Relaxed structures from a DFT study of the reaction C (adatom) + Ge (top layer) → C (top layer) + Ge (adatom) (incorporation of an adatom) on clean Si(001)-2×1, with its top layer of Ge

They can include metastable forms and reference structures, such as a clean host or a free molecule. Learned potentials proposed many of the starting structures, and made any amorphous part.

A slab (CGe16H32Si96), relaxed in r2SCAN+rVV10 with the first 64 atoms held:
145
Lattice="15.3748 0 0 0 15.3748 0 0 0 22.5" pbc="T T F"
H 1.922 0.789 6
H 5.766 0.789 6
H 9.609 0.789 6
H 13.453 0.789 6
H 1.922 3.055 6
H 5.766 3.055 6
H 9.609 3.055 6
H 13.453 3.055 6
H 1.922 4.633 6
H 5.766 4.633 6
H 9.609 4.633 6
H 13.453 4.633 6
H 1.922 6.899 6
H 5.766 6.899 6
H 9.609 6.899 6
H 13.453 6.899 6
H 1.922 8.476 6
H 5.766 8.476 6
H 9.609 8.476 6
H 13.453 8.476 6
H 1.922 10.742 6
H 5.766 10.742 6
H 9.609 10.742 6
H 13.453 10.742 6
H 1.922 12.32 6
H 5.766 12.32 6
H 9.609 12.32 6
H 13.453 12.32 6
H 1.922 14.586 6
H 5.766 14.586 6
H 9.609 14.586 6
H 13.453 14.586 6
Si 1.922 1.922 6.968
Si 5.766 1.922 6.968
Si 9.609 1.922 6.968
Si 13.453 1.922 6.968
Si 1.922 5.766 6.968
Si 5.766 5.766 6.968
Si 9.609 5.766 6.968
Si 13.453 5.766 6.968
Si 1.922 9.609 6.968
Si 5.766 9.609 6.968
Si 9.609 9.609 6.968
Si 13.453 9.609 6.968
Si 1.922 13.453 6.968
Si 5.766 13.453 6.968
Si 9.609 13.453 6.968
Si 13.453 13.453 6.968
Si 0 1.922 8.327
Si 3.844 1.922 8.327
Si 7.687 1.922 8.327
Si 11.531 1.922 8.327
Si 0 5.766 8.327
Si 3.844 5.766 8.327
Si 7.687 5.766 8.327
Si 11.531 5.766 8.327
Si 0 9.609 8.327
Si 3.844 9.609 8.327
Si 7.687 9.609 8.327
Si 11.531 9.609 8.327
Si 0 13.453 8.327
Si 3.844 13.453 8.327
Si 7.687 13.453 8.327
Si 11.531 13.453 8.327
Si 3.838 11.538 9.644
Si 11.612 11.536 9.642
Si 15.332 0.001 9.681
Si 3.909 3.847 9.695
Si 7.686 3.845 9.695
Si 11.572 3.845 9.699
Si 15.361 3.843 9.689
Si 3.856 7.688 9.692
Si 7.647 7.693 9.688
Si 11.543 7.686 9.684
Si 15.319 7.688 9.683
Si 7.663 11.537 9.665
Si 15.35 11.53 9.681
Si 3.879 15.365 9.702
Si 7.651 15.367 9.701
Si 11.525 15.364 9.704
Si 9.665 11.525 10.871
Si 1.952 3.842 10.964
Si 9.627 3.857 11.009
Si 1.891 7.683 10.968
Si 9.592 7.695 10.978
Si 1.922 11.527 10.966
Si 5.72 11.553 11.024
Si 9.573 15.315 11.033
Si 1.909 15.371 10.964
Si 13.432 0.006 11.107
Si 13.475 3.847 11.128
Si 5.814 3.858 11.144
Si 5.755 7.691 11.122
Si 13.424 7.681 11.119
Si 13.468 11.525 11.114
Si 5.776 15.348 11.161
Si 9.587 9.667 12.232
Si 1.934 1.918 12.299
Si 9.623 1.902 12.322
Si 1.934 5.76 12.306
Si 9.66 5.796 12.347
Si 1.862 9.605 12.303
Si 9.614 13.338 12.341
Si 1.928 13.449 12.299
Si 5.619 9.675 12.423
Si 5.783 1.919 12.531
Si 13.462 1.916 12.52
Si 13.44 5.764 12.526
Si 13.372 9.611 12.513
Si 5.779 13.372 12.533
Si 13.476 13.459 12.489
Si 5.806 5.798 12.558
Si 7.65 10.129 13.508
Si 7.773 1.71 13.811
Si 0.088 1.794 13.791
Si 3.782 2.05 13.796
Si 11.475 2.053 13.819
Si 3.784 5.646 13.801
Si 11.47 5.786 13.844
Si 0.071 5.897 13.785
Si 0.003 9.48 13.787
Si 11.355 9.659 13.797
Si 3.702 9.757 13.795
Si 7.797 12.827 13.769
Si 3.77 13.298 13.799
Si 11.507 13.312 13.781
Si 0.078 13.587 13.785
Si 7.825 5.925 13.862
Ge 8.725 3.793 14.64
Ge 0.937 3.852 14.601
Ge 2.889 7.689 14.604
Ge 0.893 11.522 14.598
Ge 10.613 15.348 14.598
Ge 2.927 15.367 14.594
Ge 8.967 7.881 15.076
C 8.11 9.576 15.195
Ge 8.217 15.078 15.257
Ge 3.322 3.846 15.406
Ge 11.088 3.886 15.38
Ge 0.5 7.691 15.399
Ge 11.369 7.704 15.364
Ge 3.27 11.529 15.426
Ge 11.487 11.492 15.446
Ge 0.544 15.373 15.403
Ge 8.971 11.22 15.503

A slab (CGe16H32Si96), relaxed in r2SCAN+rVV10 with the first 64 atoms held:
145
Lattice="15.3748 0 0 0 15.3748 0 0 0 22.5" pbc="T T F"
H 1.922 0.789 6
H 5.766 0.789 6
H 9.609 0.789 6
H 13.453 0.789 6
H 1.922 3.055 6
H 5.766 3.055 6
H 9.609 3.055 6
H 13.453 3.055 6
H 1.922 4.633 6
H 5.766 4.633 6
H 9.609 4.633 6
H 13.453 4.633 6
H 1.922 6.899 6
H 5.766 6.899 6
H 9.609 6.899 6
H 13.453 6.899 6
H 1.922 8.476 6
H 5.766 8.476 6
H 9.609 8.476 6
H 13.453 8.476 6
H 1.922 10.742 6
H 5.766 10.742 6
H 9.609 10.742 6
H 13.453 10.742 6
H 1.922 12.32 6
H 5.766 12.32 6
H 9.609 12.32 6
H 13.453 12.32 6
H 1.922 14.586 6
H 5.766 14.586 6
H 9.609 14.586 6
H 13.453 14.586 6
Si 1.922 1.922 6.968
Si 5.766 1.922 6.968
Si 9.609 1.922 6.968
Si 13.453 1.922 6.968
Si 1.922 5.766 6.968
Si 5.766 5.766 6.968
Si 9.609 5.766 6.968
Si 13.453 5.766 6.968
Si 1.922 9.609 6.968
Si 5.766 9.609 6.968
Si 9.609 9.609 6.968
Si 13.453 9.609 6.968
Si 1.922 13.453 6.968
Si 5.766 13.453 6.968
Si 9.609 13.453 6.968
Si 13.453 13.453 6.968
Si 0 1.922 8.327
Si 3.844 1.922 8.327
Si 7.687 1.922 8.327
Si 11.531 1.922 8.327
Si 0 5.766 8.327
Si 3.844 5.766 8.327
Si 7.687 5.766 8.327
Si 11.531 5.766 8.327
Si 0 9.609 8.327
Si 3.844 9.609 8.327
Si 7.687 9.609 8.327
Si 11.531 9.609 8.327
Si 0 13.453 8.327
Si 3.844 13.453 8.327
Si 7.687 13.453 8.327
Si 11.531 13.453 8.327
Si 3.858 0.002 9.678
Si 7.646 -0.001 9.69
Si 11.54 0.001 9.686
Si 15.334 0.006 9.675
Si 3.893 3.844 9.681
Si 7.678 3.843 9.688
Si 11.579 3.843 9.688
Si 15.358 3.844 9.687
Si 3.857 7.687 9.683
Si 7.638 7.688 9.681
Si 11.546 7.687 9.678
Si 15.327 7.687 9.681
Si 3.896 11.53 9.686
Si 7.669 11.531 9.683
Si 11.569 11.529 9.69
Si 15.359 11.529 9.685
Si 1.903 0.002 10.961
Si 1.944 3.845 10.963
Si 9.634 3.835 10.979
Si 1.899 7.686 10.962
Si 9.592 7.697 10.954
Si 1.944 11.531 10.963
Si 9.617 11.525 10.976
Si 9.592 15.361 10.989
Si 5.74 0.01 11.109
Si 13.439 0.027 11.095
Si 5.787 3.844 11.113
Si 13.473 3.849 11.125
Si 5.741 7.684 11.115
Si 13.431 7.687 11.11
Si 5.791 11.53 11.125
Si 13.469 11.53 11.117
Si 1.919 1.923 12.298
Si 9.6 1.912 12.332
Si 1.919 5.766 12.301
Si 9.6 5.776 12.294
Si 1.923 9.609 12.298
Si 9.575 9.606 12.312
Si 9.589 13.428 12.323
Si 1.931 13.455 12.295
Si 5.762 1.928 12.51
Si 13.447 1.928 12.524
Si 5.763 5.761 12.51
Si 13.448 5.775 12.517
Si 5.774 9.596 12.516
Si 13.461 9.603 12.511
Si 5.765 13.469 12.499
Si 13.499 13.481 12.468
Si 11.512 13.496 13.727
Si 0.073 1.795 13.791
Si 7.735 1.769 13.816
Si 3.769 2.055 13.788
Si 11.46 2.078 13.827
Si 3.77 5.637 13.791
Si 11.445 5.654 13.786
Si 0.07 5.898 13.794
Si 7.756 5.868 13.788
Si 7.765 9.416 13.814
Si 0.077 9.478 13.795
Si 11.449 9.628 13.777
Si 3.774 9.735 13.786
Si 3.778 13.33 13.784
Si 0.088 13.593 13.788
Si 7.752 13.567 13.788
Ge 2.913 0.004 14.6
Ge 0.933 3.847 14.601
Ge 8.611 3.816 14.59
Ge 2.911 7.688 14.602
Ge 10.534 7.65 14.649
Ge 0.937 11.534 14.595
Ge 10.526 0.073 14.651
Ge 8.16 11.497 14.948
Ge 11.01 11.628 15.117
Ge 0.53 0.006 15.408
Ge 3.316 3.845 15.404
Ge 10.988 3.877 15.405
Ge 0.528 7.687 15.41
Ge 3.322 11.534 15.395
Ge 8.163 15.333 15.434
Ge 8.152 7.638 15.457
C 9.486 12.306 15.965

A slab (CGe16H32Si96), relaxed in r2SCAN+rVV10 with the first 64 atoms held:
145
Lattice="15.3748 0 0 0 15.3748 0 0 0 22.5" pbc="T T F"
H 1.922 0.789 6
H 5.766 0.789 6
H 9.609 0.789 6
H 13.453 0.789 6
H 1.922 3.055 6
H 5.766 3.055 6
H 9.609 3.055 6
H 13.453 3.055 6
H 1.922 4.633 6
H 5.766 4.633 6
H 9.609 4.633 6
H 13.453 4.633 6
H 1.922 6.899 6
H 5.766 6.899 6
H 9.609 6.899 6
H 13.453 6.899 6
H 1.922 8.476 6
H 5.766 8.476 6
H 9.609 8.476 6
H 13.453 8.476 6
H 1.922 10.742 6
H 5.766 10.742 6
H 9.609 10.742 6
H 13.453 10.742 6
H 1.922 12.32 6
H 5.766 12.32 6
H 9.609 12.32 6
H 13.453 12.32 6
H 1.922 14.586 6
H 5.766 14.586 6
H 9.609 14.586 6
H 13.453 14.586 6
Si 1.922 1.922 6.968
Si 5.766 1.922 6.968
Si 9.609 1.922 6.968
Si 13.453 1.922 6.968
Si 1.922 5.766 6.968
Si 5.766 5.766 6.968
Si 9.609 5.766 6.968
Si 13.453 5.766 6.968
Si 1.922 9.609 6.968
Si 5.766 9.609 6.968
Si 9.609 9.609 6.968
Si 13.453 9.609 6.968
Si 1.922 13.453 6.968
Si 5.766 13.453 6.968
Si 9.609 13.453 6.968
Si 13.453 13.453 6.968
Si 0 1.922 8.327
Si 3.844 1.922 8.327
Si 7.687 1.922 8.327
Si 11.531 1.922 8.327
Si 0 5.766 8.327
Si 3.844 5.766 8.327
Si 7.687 5.766 8.327
Si 11.531 5.766 8.327
Si 0 9.609 8.327
Si 3.844 9.609 8.327
Si 7.687 9.609 8.327
Si 11.531 9.609 8.327
Si 0 13.453 8.327
Si 3.844 13.453 8.327
Si 7.687 13.453 8.327
Si 11.531 13.453 8.327
Si 7.679 -0.001 9.685
Si 11.573 0.001 9.69
Si 3.859 3.845 9.685
Si 7.649 3.846 9.69
Si 11.549 3.844 9.683
Si 15.322 3.845 9.686
Si 3.892 7.688 9.681
Si 7.672 7.687 9.678
Si 11.581 7.687 9.681
Si 15.362 7.688 9.683
Si 3.86 11.531 9.687
Si 7.64 11.532 9.688
Si 11.54 11.532 9.688
Si 15.325 11.531 9.681
Si 3.885 15.369 9.675
Si 15.36 15.373 9.678
Si 9.627 0.013 10.988
Si 1.899 3.844 10.963
Si 9.601 3.85 10.977
Si 1.945 7.689 10.962
Si 9.627 7.677 10.955
Si 1.899 11.53 10.963
Si 9.584 11.539 10.98
Si 1.941 15.372 10.961
Si 5.749 3.844 11.117
Si 13.427 3.845 11.125
Si 5.788 7.687 11.11
Si 13.478 7.691 11.115
Si 5.745 11.525 11.125
Si 13.432 11.531 11.113
Si 5.78 15.348 11.095
Si 13.478 15.365 11.109
Si 1.913 1.92 12.295
Si 9.63 1.946 12.323
Si 1.921 5.766 12.298
Si 9.644 5.768 12.313
Si 1.925 9.609 12.302
Si 9.618 9.598 12.295
Si 1.924 13.452 12.298
Si 9.619 13.463 12.332
Si 5.72 1.893 12.468
Si 13.454 1.906 12.5
Si 5.758 5.771 12.511
Si 13.445 5.779 12.516
Si 5.771 9.599 12.517
Si 13.456 9.614 12.51
Si 5.772 13.446 12.524
Si 13.457 13.447 12.51
Si 7.707 1.882 13.727
Si 3.756 1.781 13.788
Si 11.466 1.808 13.789
Si 0.065 2.046 13.785
Si 0.07 5.641 13.785
Si 7.768 5.747 13.777
Si 3.766 5.896 13.794
Si 11.454 5.959 13.815
Si 3.775 9.476 13.794
Si 11.463 9.506 13.788
Si 0.074 9.739 13.791
Si 7.773 9.72 13.787
Si 0.076 13.321 13.788
Si 7.758 13.297 13.829
Si 3.771 13.578 13.79
Si 11.484 13.605 13.815
Ge 2.907 3.84 14.595
Ge 0.933 7.688 14.602
Ge 2.911 11.527 14.601
Ge 10.609 11.559 14.59
Ge 8.695 15.304 14.648
Ge 0.932 15.372 14.6
Ge 8.683 7.724 14.65
Ge 11.061 3.879 14.949
Ge 8.205 3.747 15.12
Ge 11.055 0.041 15.433
Ge 0.522 3.842 15.395
Ge 3.316 7.687 15.41
Ge 0.529 11.531 15.404
Ge 8.231 11.498 15.405
Ge 3.316 15.368 15.408
Ge 11.066 7.737 15.457
C 9.733 3.068 15.963

A slab (CGe16H32Si96), relaxed in r2SCAN+rVV10 with the first 64 atoms held:
145
Lattice="15.3748 0 0 0 15.3748 0 0 0 22.5" pbc="T T F"
H 1.922 0.789 6
H 5.766 0.789 6
H 9.609 0.789 6
H 13.453 0.789 6
H 1.922 3.055 6
H 5.766 3.055 6
H 9.609 3.055 6
H 13.453 3.055 6
H 1.922 4.633 6
H 5.766 4.633 6
H 9.609 4.633 6
H 13.453 4.633 6
H 1.922 6.899 6
H 5.766 6.899 6
H 9.609 6.899 6
H 13.453 6.899 6
H 1.922 8.476 6
H 5.766 8.476 6
H 9.609 8.476 6
H 13.453 8.476 6
H 1.922 10.742 6
H 5.766 10.742 6
H 9.609 10.742 6
H 13.453 10.742 6
H 1.922 12.32 6
H 5.766 12.32 6
H 9.609 12.32 6
H 13.453 12.32 6
H 1.922 14.586 6
H 5.766 14.586 6
H 9.609 14.586 6
H 13.453 14.586 6
Si 1.922 1.922 6.968
Si 5.766 1.922 6.968
Si 9.609 1.922 6.968
Si 13.453 1.922 6.968
Si 1.922 5.766 6.968
Si 5.766 5.766 6.968
Si 9.609 5.766 6.968
Si 13.453 5.766 6.968
Si 1.922 9.609 6.968
Si 5.766 9.609 6.968
Si 9.609 9.609 6.968
Si 13.453 9.609 6.968
Si 1.922 13.453 6.968
Si 5.766 13.453 6.968
Si 9.609 13.453 6.968
Si 13.453 13.453 6.968
Si 0 1.922 8.327
Si 3.844 1.922 8.327
Si 7.687 1.922 8.327
Si 11.531 1.922 8.327
Si 0 5.766 8.327
Si 3.844 5.766 8.327
Si 7.687 5.766 8.327
Si 11.531 5.766 8.327
Si 0 9.609 8.327
Si 3.844 9.609 8.327
Si 7.687 9.609 8.327
Si 11.531 9.609 8.327
Si 0 13.453 8.327
Si 3.844 13.453 8.327
Si 7.687 13.453 8.327
Si 11.531 13.453 8.327
Si 7.652 -0.002 9.698
Si 15.33 0.002 9.684
Si 3.899 3.849 9.694
Si 7.664 3.841 9.677
Si 11.584 3.845 9.685
Si 15.348 3.851 9.698
Si 3.836 7.684 9.67
Si 7.639 7.688 9.676
Si 11.558 7.684 9.669
Si 15.32 7.684 9.683
Si 3.89 11.531 9.682
Si 7.66 11.536 9.668
Si 11.588 11.533 9.677
Si 15.359 11.531 9.685
Si 3.878 15.371 9.699
Si 11.539 15.373 9.695
Si 9.623 3.816 10.94
Si 9.601 7.677 10.934
Si 9.619 11.567 10.921
Si 1.908 0.001 10.964
Si 1.942 3.847 10.966
Si 1.891 7.686 10.967
Si 1.944 11.532 10.964
Si 9.591 15.364 11.006
Si 13.433 0.01 11.118
Si 5.803 3.852 11.139
Si 5.721 7.672 11.081
Si 13.427 7.683 11.12
Si 5.788 11.535 11.111
Si 13.477 11.532 11.123
Si 13.458 3.867 11.153
Si 5.772 15.364 11.153
Si 9.626 5.74 12.249
Si 9.713 9.644 12.196
Si 1.929 1.923 12.3
Si 9.623 1.928 12.319
Si 1.911 5.766 12.308
Si 1.921 9.61 12.3
Si 9.622 13.425 12.33
Si 1.934 13.454 12.302
Si 5.789 1.93 12.537
Si 13.45 1.929 12.526
Si 5.775 5.798 12.529
Si 5.725 9.586 12.464
Si 13.444 9.6 12.509
Si 13.462 13.462 12.507
Si 13.399 5.799 12.572
Si 5.802 13.421 12.552
Si 7.804 9.298 13.553
Si 0.079 1.798 13.79
Si 7.793 1.868 13.817
Si 3.779 2.051 13.792
Si 11.463 2.077 13.818
Si 3.769 5.641 13.797
Si 11.342 5.715 13.836
Si 0.056 5.905 13.807
Si 7.812 6.059 13.761
Si 0.068 9.483 13.788
Si 3.766 9.73 13.799
Si 11.439 9.716 13.766
Si 3.784 13.316 13.796
Si 11.483 13.315 13.797
Si 7.813 13.389 13.848
Si 0.08 13.588 13.788
C 8.294 7.732 14.417
Ge 10.62 0 14.589
Ge 0.929 3.852 14.605
Ge 2.896 7.684 14.61
Ge 0.931 11.534 14.598
Ge 2.923 15.371 14.601
Ge 8.661 3.979 14.69
Ge 8.717 11.238 14.752
Ge 10.554 7.77 14.933
Ge 0.538 0.004 15.402
Ge 3.316 3.843 15.405
Ge 11.045 3.89 15.439
Ge 0.52 7.699 15.413
Ge 3.316 11.528 15.409
Ge 11.153 11.488 15.419
Ge 8.252 15.333 15.382
Ge 8.605 8.657 16.173

A slab (CGe16H32Si96), relaxed in r2SCAN+rVV10 with the first 64 atoms held:
145
Lattice="15.3748 0 0 0 15.3748 0 0 0 22.5" pbc="T T F"
H 1.922 0.789 6
H 5.766 0.789 6
H 9.609 0.789 6
H 13.453 0.789 6
H 1.922 3.055 6
H 5.766 3.055 6
H 9.609 3.055 6
H 13.453 3.055 6
H 1.922 4.633 6
H 5.766 4.633 6
H 9.609 4.633 6
H 13.453 4.633 6
H 1.922 6.899 6
H 5.766 6.899 6
H 9.609 6.899 6
H 13.453 6.899 6
H 1.922 8.476 6
H 5.766 8.476 6
H 9.609 8.476 6
H 13.453 8.476 6
H 1.922 10.742 6
H 5.766 10.742 6
H 9.609 10.742 6
H 13.453 10.742 6
H 1.922 12.32 6
H 5.766 12.32 6
H 9.609 12.32 6
H 13.453 12.32 6
H 1.922 14.586 6
H 5.766 14.586 6
H 9.609 14.586 6
H 13.453 14.586 6
Si 1.922 1.922 6.968
Si 5.766 1.922 6.968
Si 9.609 1.922 6.968
Si 13.453 1.922 6.968
Si 1.922 5.766 6.968
Si 5.766 5.766 6.968
Si 9.609 5.766 6.968
Si 13.453 5.766 6.968
Si 1.922 9.609 6.968
Si 5.766 9.609 6.968
Si 9.609 9.609 6.968
Si 13.453 9.609 6.968
Si 1.922 13.453 6.968
Si 5.766 13.453 6.968
Si 9.609 13.453 6.968
Si 13.453 13.453 6.968
Si 0 1.922 8.327
Si 3.844 1.922 8.327
Si 7.687 1.922 8.327
Si 11.531 1.922 8.327
Si 0 5.766 8.327
Si 3.844 5.766 8.327
Si 7.687 5.766 8.327
Si 11.531 5.766 8.327
Si 0 9.609 8.327
Si 3.844 9.609 8.327
Si 7.687 9.609 8.327
Si 11.531 9.609 8.327
Si 0 13.453 8.327
Si 3.844 13.453 8.327
Si 7.687 13.453 8.327
Si 11.531 13.453 8.327
Si 3.878 0.003 9.699
Si 7.652 0.002 9.698
Si 11.539 0.002 9.695
Si 3.89 3.844 9.682
Si 7.661 3.839 9.669
Si 11.588 3.842 9.677
Si 15.359 3.844 9.685
Si 3.836 7.691 9.67
Si 7.638 7.687 9.676
Si 11.558 7.691 9.669
Si 15.32 7.691 9.683
Si 3.899 11.526 9.694
Si 7.664 11.533 9.677
Si 11.584 11.53 9.685
Si 15.348 11.524 9.698
Si 15.33 15.373 9.684
Si 9.619 3.808 10.921
Si 9.601 7.697 10.934
Si 9.622 11.558 10.939
Si 1.908 0 10.964
Si 9.591 0.01 11.006
Si 1.944 3.843 10.964
Si 1.89 7.689 10.967
Si 1.942 11.528 10.966
Si 5.788 3.84 11.112
Si 13.477 3.843 11.123
Si 5.721 7.702 11.081
Si 13.427 7.691 11.12
Si 5.802 11.522 11.139
Si 13.433 15.365 11.118
Si 5.772 0.01 11.153
Si 13.458 11.507 11.153
Si 9.713 5.73 12.197
Si 9.626 9.635 12.248
Si 1.935 1.922 12.302
Si 9.623 1.95 12.329
Si 1.922 5.765 12.299
Si 1.911 9.609 12.309
Si 9.623 13.446 12.319
Si 1.929 13.452 12.299
Si 13.462 1.912 12.508
Si 5.726 5.789 12.464
Si 13.444 5.775 12.509
Si 5.775 9.577 12.529
Si 5.789 13.445 12.536
Si 13.45 13.445 12.525
Si 5.802 1.954 12.553
Si 13.399 9.574 12.573
Si 7.804 6.076 13.555
Si 0.081 1.783 13.788
Si 7.814 1.983 13.848
Si 3.784 2.062 13.797
Si 11.483 2.061 13.797
Si 3.766 5.648 13.798
Si 11.44 5.66 13.765
Si 0.068 5.889 13.787
Si 7.813 9.315 13.76
Si 0.056 9.466 13.808
Si 3.769 9.736 13.798
Si 11.342 9.661 13.834
Si 3.779 13.326 13.791
Si 11.464 13.3 13.817
Si 7.792 13.506 13.817
Si 0.079 13.573 13.789
C 8.293 7.642 14.418
Ge 2.923 0.006 14.601
Ge 10.62 0.002 14.589
Ge 0.93 3.838 14.597
Ge 2.897 7.694 14.61
Ge 0.929 11.519 14.604
Ge 8.66 11.395 14.69
Ge 8.718 4.134 14.751
Ge 10.557 7.607 14.934
Ge 8.252 0.041 15.381
Ge 3.316 3.85 15.409
Ge 11.154 3.888 15.418
Ge 0.52 7.671 15.414
Ge 3.315 11.535 15.404
Ge 11.044 11.486 15.438
Ge 0.538 15.367 15.403
Ge 8.607 6.721 16.174

A slab (CGe16H32Si96), relaxed in r2SCAN+rVV10 with the first 64 atoms held:
145
Lattice="15.3748 0 0 0 15.3748 0 0 0 22.5" pbc="T T F"
H 1.922 0.789 6
H 5.766 0.789 6
H 9.609 0.789 6
H 13.453 0.789 6
H 1.922 3.055 6
H 5.766 3.055 6
H 9.609 3.055 6
H 13.453 3.055 6
H 1.922 4.633 6
H 5.766 4.633 6
H 9.609 4.633 6
H 13.453 4.633 6
H 1.922 6.899 6
H 5.766 6.899 6
H 9.609 6.899 6
H 13.453 6.899 6
H 1.922 8.476 6
H 5.766 8.476 6
H 9.609 8.476 6
H 13.453 8.476 6
H 1.922 10.742 6
H 5.766 10.742 6
H 9.609 10.742 6
H 13.453 10.742 6
H 1.922 12.32 6
H 5.766 12.32 6
H 9.609 12.32 6
H 13.453 12.32 6
H 1.922 14.586 6
H 5.766 14.586 6
H 9.609 14.586 6
H 13.453 14.586 6
Si 1.922 1.922 6.968
Si 5.766 1.922 6.968
Si 9.609 1.922 6.968
Si 13.453 1.922 6.968
Si 1.922 5.766 6.968
Si 5.766 5.766 6.968
Si 9.609 5.766 6.968
Si 13.453 5.766 6.968
Si 1.922 9.609 6.968
Si 5.766 9.609 6.968
Si 9.609 9.609 6.968
Si 13.453 9.609 6.968
Si 1.922 13.453 6.968
Si 5.766 13.453 6.968
Si 9.609 13.453 6.968
Si 13.453 13.453 6.968
Si 0 1.922 8.327
Si 3.844 1.922 8.327
Si 7.687 1.922 8.327
Si 11.531 1.922 8.327
Si 0 5.766 8.327
Si 3.844 5.766 8.327
Si 7.687 5.766 8.327
Si 11.531 5.766 8.327
Si 0 9.609 8.327
Si 3.844 9.609 8.327
Si 7.687 9.609 8.327
Si 11.531 9.609 8.327
Si 0 13.453 8.327
Si 3.844 13.453 8.327
Si 7.687 13.453 8.327
Si 11.531 13.453 8.327
Si 3.899 -0.001 9.691
Si 11.571 -0.001 9.695
Si 15.355 0.001 9.689
Si 3.869 3.849 9.698
Si 7.632 3.841 9.682
Si 11.545 3.84 9.682
Si 15.317 3.848 9.695
Si 3.886 7.686 9.673
Si 7.669 7.688 9.671
Si 11.604 7.686 9.655
Si 15.368 7.685 9.684
Si 3.867 11.527 9.692
Si 7.629 11.535 9.678
Si 11.547 11.536 9.682
Si 15.324 11.531 9.687
Si 7.675 15.373 9.688
Si 9.584 3.814 10.947
Si 9.656 7.676 10.897
Si 9.579 11.56 10.943
Si 1.943 0.002 10.964
Si 1.899 3.846 10.966
Si 1.948 7.686 10.967
Si 1.902 11.53 10.964
Si 9.621 15.37 10.988
Si 13.468 0.008 11.131
Si 5.759 3.864 11.148
Si 13.412 3.856 11.141
Si 5.773 7.682 11.097
Si 13.479 7.686 11.109
Si 5.755 11.511 11.138
Si 13.425 11.535 11.125
Si 5.799 15.372 11.135
Si 9.581 5.76 12.215
Si 9.621 9.608 12.184
Si 1.916 1.923 12.302
Si 9.588 1.919 12.319
Si 1.92 5.766 12.308
Si 1.926 9.61 12.303
Si 9.591 13.444 12.333
Si 1.92 13.454 12.298
Si 5.768 1.928 12.526
Si 13.433 1.931 12.537
Si 5.807 5.805 12.543
Si 13.434 5.798 12.543
Si 5.789 9.57 12.525
Si 13.464 9.597 12.504
Si 5.768 13.435 12.528
Si 13.445 13.457 12.528
Si 7.869 9.366 13.684
Si 11.416 9.557 13.698
Si 3.766 1.798 13.792
Si 11.427 1.803 13.817
Si 0.067 2.055 13.798
Si 7.75 2.088 13.824
Si 0.069 5.643 13.805
Si 11.365 5.833 13.753
Si 3.784 5.905 13.792
Si 7.863 5.979 13.763
Si 3.782 9.47 13.793
Si 0.078 9.735 13.797
Si 7.743 13.234 13.838
Si 0.074 13.325 13.795
Si 3.767 13.582 13.792
Si 11.451 13.604 13.818
C 8.318 7.682 14.45
Ge 0.934 0.004 14.604
Ge 10.5 3.827 14.645
Ge 2.918 3.856 14.602
Ge 0.942 7.688 14.616
Ge 2.923 11.524 14.599
Ge 10.575 11.555 14.6
Ge 8.586 15.347 14.666
Ge 10.467 7.727 14.993
Ge 8.136 4.032 15.34
Ge 3.318 0.003 15.406
Ge 10.984 0.009 15.422
Ge 0.533 3.846 15.409
Ge 3.322 7.688 15.411
Ge 8.232 11.299 15.385
Ge 0.541 11.531 15.404
Ge 8.411 8.337 16.316
